Relaxed structures: P21/m ZrTe3(001) on F-43m AlSb(100)

3 cells of ZrTe3(001) on 4 of AlSb(100), with [100] along [001]; the film is strained by +4.2% and +3.5% in the plane and −1.5% along its normal. The learned potential PET-MAD placed the film on the substrate, for up to three pairs of terminations. DFT then relaxed up to 6 Å on each side of the interface, with the rest of the substrate held and the rest of the film rigid, and the same atoms of each slab alone.

The interface (32 Al, 32 Sb, 36 Te and 12 Zr atoms), relaxed in r2SCAN+rVV10:
112
Lattice="4.3594 4.3594 0 -8.7189 8.7189 0 0 0 56" pbc="T T F"
Sb -1.899 4.371 7.186
Sb 1.915 4.372 7.18
Sb -6.259 8.73 7.186
Sb -2.444 8.731 7.18
Al 0.007 0.039 7.918
Al -4.352 4.399 7.918
Al -2.176 2.189 8.766
Al -6.535 6.549 8.766
Al -2.163 6.553 8.766
Al -6.523 10.913 8.766
Sb 0.01 2.143 10.358
Sb -4.349 6.503 10.358
Sb 0.01 6.577 10.364
Sb -4.35 10.936 10.364
Al 0 0 11.896
Al -4.359 4.359 11.896
Al 0 4.359 11.896
Al -4.359 8.719 11.896
Sb -2.18 4.359 13.437
Sb 2.18 4.359 13.437
Sb -6.539 8.719 13.437
Sb -2.18 8.719 13.437
Al -2.18 2.18 14.979
Al 2.18 2.18 14.979
Al -6.539 6.539 14.979
Al -2.18 6.539 14.979
Sb 0 2.18 16.52
Sb -4.359 6.539 16.52
Sb 0 6.539 16.52
Sb -4.359 10.899 16.52
Al 0 0 18.061
Al -4.359 4.359 18.061
Al 0 4.359 18.061
Al -4.359 8.719 18.061
Sb -2.18 4.359 19.602
Sb 2.18 4.359 19.602
Sb -6.539 8.719 19.602
Sb -2.18 8.719 19.602
Al -2.18 2.18 21.144
Al 2.18 2.18 21.144
Al -6.539 6.539 21.144
Al -2.18 6.539 21.144
Sb 0 2.18 22.685
Sb -4.359 6.539 22.685
Sb 0 6.539 22.685
Sb -4.359 10.899 22.685
Al 0 0 24.226
Al -4.359 4.359 24.226
Al 0 4.359 24.226
Al -4.359 8.719 24.226
Sb 2.15 4.391 25.689
Sb -6.509 8.691 25.689
Sb -2.204 4.344 25.839
Sb -2.155 8.736 25.84
Al 2.178 2.181 27.136
Al -2.181 6.54 27.442
Al 2.083 6.457 27.371
Al -6.436 6.627 27.371
Sb 0.058 1.653 28.673
Sb -4.416 11.43 28.667
Sb -0.015 6.262 29.044
Sb -4.34 6.814 29.049
Al 0.329 3.861 30.206
Al -4.658 9.226 30.202
Te 1.866 4.696 32.305
Te -6.166 8.414 32.321
Te -3.102 5.545 32.362
Te -1.19 7.567 32.355
Te -0.403 2.624 32.491
Te -3.893 10.482 32.476
Zr -0.675 5.168 34.028
Zr -3.613 7.949 34.027
Zr -6.502 10.919 33.951
Te -2.91 2.923 35.102
Te -5.754 5.816 35.102
Te -8.694 8.728 35.089
Te 0.78 3.645 36.132
Te -5.07 9.469 36.132
Te -2.144 6.559 36.189
Zr -1.426 1.464 37.226
Zr -4.332 4.37 37.226
Zr -7.238 7.276 37.226
Te -1.895 3.903 38.876
Te -4.801 6.809 38.876
Te -7.707 9.715 38.876
Te 0.533 6.331 38.969
Te -2.373 9.238 38.969
Te -5.279 12.144 38.969
Te 0.683 3.611 42.238
Te -2.223 6.517 42.238
Te -5.129 9.423 42.238
Te -1.212 1.646 42.343
Te -4.119 4.553 42.343
Te -7.025 7.459 42.343
Zr -1.689 4.098 43.989
Zr -4.596 7.005 43.989
Zr -7.502 9.911 43.989
Te 0.474 6.273 45.042
Te -2.432 9.179 45.042
Te -5.339 12.086 45.042
Te -0.238 2.65 46.133
Te -3.145 5.556 46.133
Te -6.051 8.462 46.133
Zr 1.923 4.812 47.187
Zr -0.983 7.718 47.187
Zr -3.89 10.624 47.187
Te 1.448 7.244 48.844
Te -1.459 10.15 48.844
Te -4.365 13.056 48.844
Te -0.481 5.314 48.905
Te -3.387 8.22 48.905
Te -6.293 11.126 48.905

The strained slab of P21/m ZrTe3(001) alone (36 Te and 12 Zr atoms), relaxed in r2SCAN+rVV10:
48
Lattice="4.3594 4.3594 0 -8.7189 8.7189 0 0 0 30.24" pbc="T T F"
Te 1.742 4.637 6.837
Te -1.166 7.543 6.837
Te -6.004 8.512 6.848
Te -4.07 10.451 6.84
Te -0.192 2.698 6.85
Te -3.1 5.604 6.854
Zr -0.674 5.125 8.536
Zr -3.581 8.032 8.537
Zr -6.487 10.938 8.536
Te -2.861 2.938 9.589
Te -5.767 5.844 9.589
Te -8.673 8.751 9.589
Te 0.782 3.675 10.68
Te -2.124 6.582 10.679
Te -5.032 9.488 10.68
Zr -1.407 1.485 11.73
Zr -4.313 4.391 11.73
Zr -7.22 7.297 11.73
Te -1.876 3.924 13.38
Te -4.782 6.83 13.38
Te -7.689 9.737 13.38
Te 0.552 6.353 13.473
Te -2.354 9.259 13.473
Te -5.261 12.165 13.473
Te 0.702 3.632 16.742
Te -2.204 6.538 16.742
Te -5.111 9.445 16.742
Te -1.194 1.667 16.847
Te -4.1 4.574 16.847
Te -7.006 7.48 16.847
Zr -1.671 4.12 18.493
Zr -4.577 7.026 18.493
Zr -7.483 9.932 18.493
Te 0.493 6.294 19.546
Te -2.414 9.201 19.546
Te -5.32 12.107 19.546
Te -0.22 2.671 20.637
Te -3.126 5.577 20.637
Te -6.032 8.483 20.637
Zr 1.941 4.833 21.691
Zr -0.965 7.739 21.691
Zr -3.871 10.646 21.691
Te -2.893 2.905 23.348
Te -5.799 5.812 23.348
Te -8.706 8.718 23.348
Te -0.462 5.335 23.409
Te -3.368 8.241 23.409
Te -6.275 11.148 23.409

The interface (32 Al, 32 Sb, 36 Te and 12 Zr atoms), relaxed in r2SCAN+rVV10:
112
Lattice="4.3594 4.3594 0 -8.7189 8.7189 0 0 0 56" pbc="T T F"
Sb 2.084 4.363 6.556
Sb -2.275 8.722 6.556
Al 2.192 2.814 8.571
Al 2.197 5.917 8.565
Al -2.167 7.173 8.571
Al -2.163 10.276 8.565
Sb 0.013 2.181 9.966
Sb -4.346 6.54 9.966
Sb 0.017 6.556 9.96
Sb -4.342 10.915 9.96
Al -4.339 4.366 11.523
Al -0.022 4.369 11.511
Al -8.699 8.725 11.523
Al -4.381 8.729 11.511
Sb -2.18 4.359 13.051
Sb 2.18 4.359 13.051
Sb -6.539 8.719 13.051
Sb -2.18 8.719 13.051
Al -2.18 2.18 14.592
Al 2.18 2.18 14.592
Al -6.539 6.539 14.592
Al -2.18 6.539 14.592
Sb 0 2.18 16.133
Sb -4.359 6.539 16.133
Sb 0 6.539 16.133
Sb -4.359 10.899 16.133
Al 0 0 17.675
Al -4.359 4.359 17.675
Al 0 4.359 17.675
Al -4.359 8.719 17.675
Sb -2.18 4.359 19.216
Sb 2.18 4.359 19.216
Sb -6.539 8.719 19.216
Sb -2.18 8.719 19.216
Al -2.18 2.18 20.757
Al 2.18 2.18 20.757
Al -6.539 6.539 20.757
Al -2.18 6.539 20.757
Sb 0 2.18 22.298
Sb -4.359 6.539 22.298
Sb 0 6.539 22.298
Sb -4.359 10.899 22.298
Al 0 0 23.84
Al -4.359 4.359 23.84
Al 0 4.359 23.84
Al -4.359 8.719 23.84
Sb -2.18 4.359 25.381
Sb 2.18 4.359 25.381
Sb -6.539 8.719 25.381
Sb -2.18 8.719 25.381
Al -1.981 6.527 26.852
Al -2.253 10.9 26.852
Al 2.022 2.187 26.957
Al 2.162 6.528 27.028
Sb -4.269 6.736 28.117
Sb -4.431 11.05 28.309
Sb -0.079 2.114 28.712
Sb -0.016 6.522 28.664
Al -3.676 8.911 29.602
Al -0.706 4.344 30.071
Al -8.235 8.551 30.073
Al -1.225 8.459 30.28
Sb -3.22 5.362 30.352
Sb -5.787 8.019 30.879
Te -4.419 11.87 32.731
Te -0.638 3.851 32.776
Te 1.479 6.043 32.778
Te -1.401 8.828 32.984
Te -6.49 9.613 33.112
Te -3.506 6.709 33.204
Zr 1.893 3.614 34.412
Zr -0.918 6.357 34.525
Zr -3.862 9.326 34.561
Te -0.295 1.306 35.598
Te -3.162 4.168 35.641
Te -6.124 7.065 35.627
Te -5.382 10.799 36.608
Te 0.479 4.907 36.663
Te -2.428 7.831 36.678
Zr -1.737 2.73 37.742
Zr -4.643 5.637 37.742
Zr -7.549 8.543 37.742
Te 0.7 2.263 39.392
Te -2.206 5.17 39.392
Te -5.112 8.076 39.392
Te 3.128 4.692 39.485
Te 0.222 7.598 39.485
Te -2.684 10.504 39.485
Te 0.372 4.878 42.754
Te -2.534 7.784 42.754
Te -5.44 10.69 42.754
Te -1.523 2.913 42.859
Te -4.43 5.819 42.859
Te -7.336 8.726 42.859
Zr 0.906 2.459 44.505
Zr -2.001 5.365 44.505
Zr -4.907 8.271 44.505
Te 3.069 4.634 45.558
Te 0.163 7.54 45.558
Te -2.744 10.446 45.558
Te -0.55 3.916 46.65
Te -3.456 6.823 46.65
Te -6.362 9.729 46.65
Zr 1.612 6.079 47.703
Zr -1.295 8.985 47.703
Zr -4.201 11.891 47.703
Te -0.317 1.245 49.36
Te 2.114 3.674 49.421
Te -3.223 4.151 49.36
Te -0.792 6.581 49.421
Te -6.129 7.057 49.36
Te -3.698 9.487 49.421
